Relaxed structures from a DFT study of C on O's site next to interstitial K in SiO2 (P3221)

They can include metastable forms, forms that only their symmetry keeps from distorting, and reference structures, such as a clean host or a free molecule. Many lattices were held, and may come from another functional. Learned potentials proposed many of the starting structures, and made any amorphous part.

A supercell with the defect (1 C, 1 K, 47 O and 24 Si atoms, charge +2, net moment 1 μB), relaxed in r2SCAN:
73
Lattice="0 -8.5203 -5.416 0 8.5203 -5.416 9.8384 0 -5.416" pbc="T T T"
O 7.918 0.86 -13.733
O 8.905 3.349 -13.541
O 6.716 -1.413 -13.028
Si 9.425 -4.343 -12.628
Si 7.372 -0.033 -12.528
O 8.974 5.529 -12.108
O 8.66 -3.15 -11.86
O 6.223 0.784 -11.753
O 5.758 3.432 -11.688
O 8.614 -0.474 -11.579
O 3.282 -0.644 -11.389
Si 8.92 -1.887 -10.873
Si 3.713 -2.067 -10.775
Si 6.135 2.102 -10.841
Si 8.697 6.478 -10.837
O 7.666 -6.041 -10.343
O 2.57 2.495 -10.291
O 7.586 2.4 -10.235
O 5.188 -1.909 -10.086
O 7.605 5.844 -9.824
O 5.051 1.836 -9.692
O 2.66 -2.562 -9.642
O 7.872 -1.986 -9.628
O 0.189 1.544 -9.633
Si 6.409 -2.351 -9.178
Si 8.609 -6.438 -9.08
Si 3.579 2.049 -9.086
Si 8.508 1.926 -9.016
Si 1.229 -2.281 -8.94
Si 6.332 6.286 -8.927
O 6.382 -3.882 -8.685
O 5.531 4.949 -8.523
O 7.884 0.54 -8.377
O 3.051 0.668 -8.444
O 0.632 -3.663 -8.286
O 4.013 -4.853 -8.171
O 3.65 3.193 -7.952
O 3.443 -7.425 -7.934
O 8.454 3.105 -7.901
O 1.508 -1.29 -7.675
O 6.093 -1.505 -7.633
Si 5.329 -4.177 -7.498
Si 0.05 4.342 -7.316
Si 4.677 4.269 -7.324
Si 2.277 0.054 -7.17
Si 7.106 -0.063 -7.109
C 5.116 -2.378 -6.856
O 1.227 -7.619 -6.542
K 2.517 -3.845 -6.483
O 6.079 0.988 -6.508
O 1.267 1.097 -6.492
O 3.797 5.378 -6.55
O 5.69 3.584 -6.267
O 0.48 -5.14 -6.11
O 0.735 3.603 -6.054
O 8.09 -0.662 -6.02
O 3.38 -0.312 -6.02
Si 6.165 2.265 -5.482
Si 1.101 -6.476 -5.426
Si 4.198 -1.531 -5.38
Si 1.184 2.229 -5.338
O 0.594 -1.938 -4.905
O 2.622 2.483 -4.65
O 0.2 6.836 -4.601
O 3.113 -2.455 -4.536
O 5.404 -1.2 -4.382
O 5.188 1.908 -4.258
O 0.17 1.742 -4.161
Si 1.671 -2.248 -3.733
Si 3.783 2.256 -3.571
O 1.172 -3.555 -2.918
O 1.827 -0.993 -2.763
Si 2.464 0.074 -1.75

A supercell with the defect (1 C, 1 K, 47 O and 24 Si atoms, charge +2, net moment 1 μB), relaxed in HSE06:
73
Lattice="0 -8.5203 -5.416 0 8.5203 -5.416 9.8384 0 -5.416" pbc="T T T"
O 7.93 0.908 -13.695
O 8.934 3.386 -13.579
O 6.758 -1.402 -13.061
Si 9.423 -4.344 -12.62
Si 7.395 -0.03 -12.527
O 9.002 5.527 -12.099
O 8.656 -3.167 -11.837
O 6.242 0.756 -11.73
O 5.786 3.408 -11.716
O 8.636 -0.49 -11.592
O 3.281 -0.664 -11.409
Si 8.912 -1.895 -10.866
Si 3.698 -2.078 -10.774
Si 6.134 2.089 -10.847
Si 8.691 6.467 -10.835
O 7.652 -6.041 -10.332
O 2.55 2.501 -10.28
O 7.567 2.399 -10.214
O 5.157 -1.909 -10.064
O 7.581 5.827 -9.854
O 2.628 -2.562 -9.659
O 0.172 1.537 -9.65
O 5.028 1.836 -9.721
O 7.843 -1.96 -9.64
Si 6.391 -2.345 -9.177
Si 8.612 -6.417 -9.082
Si 3.572 2.055 -9.092
Si 8.5 1.928 -9.009
Si 1.215 -2.275 -8.931
Si 6.332 6.288 -8.937
O 6.381 -3.874 -8.69
O 5.529 4.965 -8.509
O 7.883 0.545 -8.362
O 3.045 0.681 -8.445
O 0.624 -3.65 -8.268
O 1.205 4.99 -8.307
O 4.023 -4.847 -8.167
O 3.664 3.195 -7.962
O 3.453 -7.409 -7.919
O 8.46 3.108 -7.902
O 1.519 -1.286 -7.678
O 6.085 -1.513 -7.625
Si 5.341 -4.179 -7.498
Si 0.073 4.349 -7.318
Si 4.683 4.266 -7.322
Si 2.288 0.053 -7.172
Si 7.108 -0.067 -7.103
C 5.138 -2.38 -6.856
O 1.241 -7.625 -6.539
K 2.518 -3.861 -6.487
O 6.085 0.977 -6.494
O 1.286 1.082 -6.472
O 3.804 5.354 -6.529
O 5.699 3.569 -6.283
O 0.481 -5.151 -6.118
O 0.734 3.579 -6.068
O 8.088 -0.678 -6.026
O 3.404 -0.322 -6.045
Si 6.16 2.261 -5.481
Si 1.096 -6.483 -5.429
Si 4.203 -1.538 -5.39
Si 1.179 2.219 -5.331
O 0.574 -1.953 -4.882
O 3.103 -2.45 -4.561
O 2.6 2.489 -4.619
O 0.168 6.839 -4.57
O 5.39 -1.205 -4.376
O 5.168 1.917 -4.271
O 0.15 1.737 -4.171
Si 1.678 -2.237 -3.735
Si 3.778 2.265 -3.564
O 1.849 -0.966 -2.795
Si 2.475 0.078 -1.758

A supercell with the defect (1 C, 1 K, 47 O and 24 Si atoms, charge +2, net moment 1 μB), relaxed in PBEsol:
73
Lattice="0 -8.5203 -5.416 0 8.5203 -5.416 9.8384 0 -5.416" pbc="T T T"
O 7.916 0.812 -13.779
O 8.865 3.327 -13.51
O 6.689 -1.434 -12.997
Si 9.418 -4.342 -12.628
Si 7.356 -0.034 -12.535
O 8.959 5.547 -12.131
O 8.635 -3.14 -11.877
O 6.197 0.815 -11.791
O 8.601 -0.452 -11.564
O 5.758 3.475 -11.642
O 3.263 -0.621 -11.362
Si 8.916 -1.883 -10.878
Si 3.711 -2.058 -10.776
Si 6.147 2.115 -10.837
Si 8.7 6.482 -10.837
O 7.695 -6.038 -10.369
O 7.625 2.392 -10.261
O 2.605 2.503 -10.315
O 5.202 -1.89 -10.107
O 7.629 5.829 -9.802
O 5.087 1.826 -9.659
O 2.68 -2.58 -9.625
O 7.89 -1.998 -9.604
O 0.223 1.549 -9.607
Si 6.409 -2.365 -9.184
Si 8.614 -6.453 -9.083
Si 3.593 2.043 -9.085
Si 8.523 1.913 -9.016
Si 1.233 -2.284 -8.944
Si 6.333 6.279 -8.925
O 6.373 -3.903 -8.69
O 3.053 0.647 -8.463
O 5.525 4.928 -8.548
O 7.886 0.519 -8.388
O 0.628 -3.676 -8.301
O 3.995 -4.868 -8.137
O 3.443 -7.465 -7.963
O 8.442 3.089 -7.888
O 3.637 3.179 -7.931
O 1.497 -1.3 -7.661
O 6.073 -1.51 -7.626
Si 5.316 -4.164 -7.48
Si 0.033 4.335 -7.316
Si 4.67 4.274 -7.325
Si 2.274 0.055 -7.171
Si 7.097 -0.053 -7.104
C 5.118 -2.36 -6.866
O 1.203 -7.597 -6.563
O 3.779 5.4 -6.574
K 2.505 -3.814 -6.492
O 6.054 1.009 -6.526
O 1.25 1.108 -6.509
O 5.693 3.618 -6.247
O 0.485 -5.109 -6.087
O 8.074 -0.646 -5.996
O 3.377 -0.294 -6.005
O 0.721 3.622 -6.031
Si 6.173 2.28 -5.481
Si 1.115 -6.46 -5.423
Si 4.204 -1.531 -5.385
Si 1.192 2.235 -5.337
O 0.605 -1.937 -4.927
O 2.65 2.499 -4.677
O 0.222 6.853 -4.623
O 3.122 -2.463 -4.528
O 5.421 -1.186 -4.386
O 5.219 1.91 -4.233
O 0.203 1.727 -4.135
Si 1.667 -2.265 -3.734
Si 3.79 2.248 -3.57
O 1.159 -3.594 -2.943
O 1.789 -1.022 -2.734
Si 2.444 0.07 -1.749

A supercell with the defect (1 C, 1 K, 47 O and 24 Si atoms, charge +2, net moment 1 μB), relaxed in RPBE:
73
Lattice="0 -8.5203 -5.416 0 8.5203 -5.416 9.8384 0 -5.416" pbc="T T T"
O 7.96 0.707 -13.842
O 8.814 3.248 -13.434
O 6.62 -1.429 -12.955
Si 9.825 4.308 -12.717
Si 9.416 -4.329 -12.633
Si 7.334 -0.028 -12.549
O 8.899 5.532 -12.141
O 8.612 -3.124 -11.898
O 6.193 0.915 -11.88
O 5.812 3.569 -11.563
O 8.552 -0.433 -11.528
O 3.235 -0.603 -11.351
Si 8.892 -1.88 -10.872
Si 3.714 -2.044 -10.782
Si 6.188 2.155 -10.836
Si 8.701 6.49 -10.844
O 7.721 -6.044 -10.366
O 7.687 2.383 -10.281
O 2.651 2.518 -10.324
O 5.22 -1.85 -10.139
O 7.665 5.857 -9.753
O 5.139 1.817 -9.651
O 2.714 -2.59 -9.603
O 7.893 -2.043 -9.578
O 0.27 1.568 -9.59
Si 6.39 -2.366 -9.18
Si 8.63 -6.496 -9.077
Si 3.634 2.038 -9.087
Si 1.239 -2.275 -8.969
Si 8.566 1.899 -9.018
Si 6.334 6.283 -8.909
O 6.316 -3.913 -8.703
O 5.539 4.91 -8.558
O 3.098 0.63 -8.473
O 7.917 0.498 -8.402
O 0.616 -3.668 -8.328
O 3.998 -4.975 -8.038
O 8.455 3.075 -7.883
O 3.655 3.162 -7.912
O 1.467 -1.269 -7.688
O 6.05 -1.499 -7.628
Si 5.304 -4.174 -7.451
Si 4.68 4.278 -7.317
Si 2.273 0.073 -7.186
Si 7.101 -0.042 -7.115
C 5.07 -2.36 -6.857
O 1.205 -7.534 -6.593
O 6.061 1.043 -6.561
O 3.769 5.415 -6.59
K 2.5 -3.746 -6.501
O 1.257 1.156 -6.544
O 5.71 3.654 -6.217
O 0.489 -5.064 -6.063
O 8.074 -0.629 -5.992
O 3.347 -0.285 -5.985
O 0.715 3.659 -5.996
Si 6.192 2.292 -5.48
Si 1.142 -6.423 -5.42
Si 4.18 -1.518 -5.353
Si 1.218 2.258 -5.338
O 0.593 -1.92 -4.937
O 2.689 2.542 -4.698
O 0.267 6.857 -4.692
O 3.104 -2.439 -4.461
O 5.429 -1.179 -4.389
O 5.246 1.892 -4.229
O 0.259 1.709 -4.118
Si 1.612 -2.283 -3.708
Si 3.801 2.199 -3.575
O 1.092 -3.653 -2.98
O 3.414 0.921 -2.667
O 1.651 -1.087 -2.638
Si 2.397 0.045 -1.758
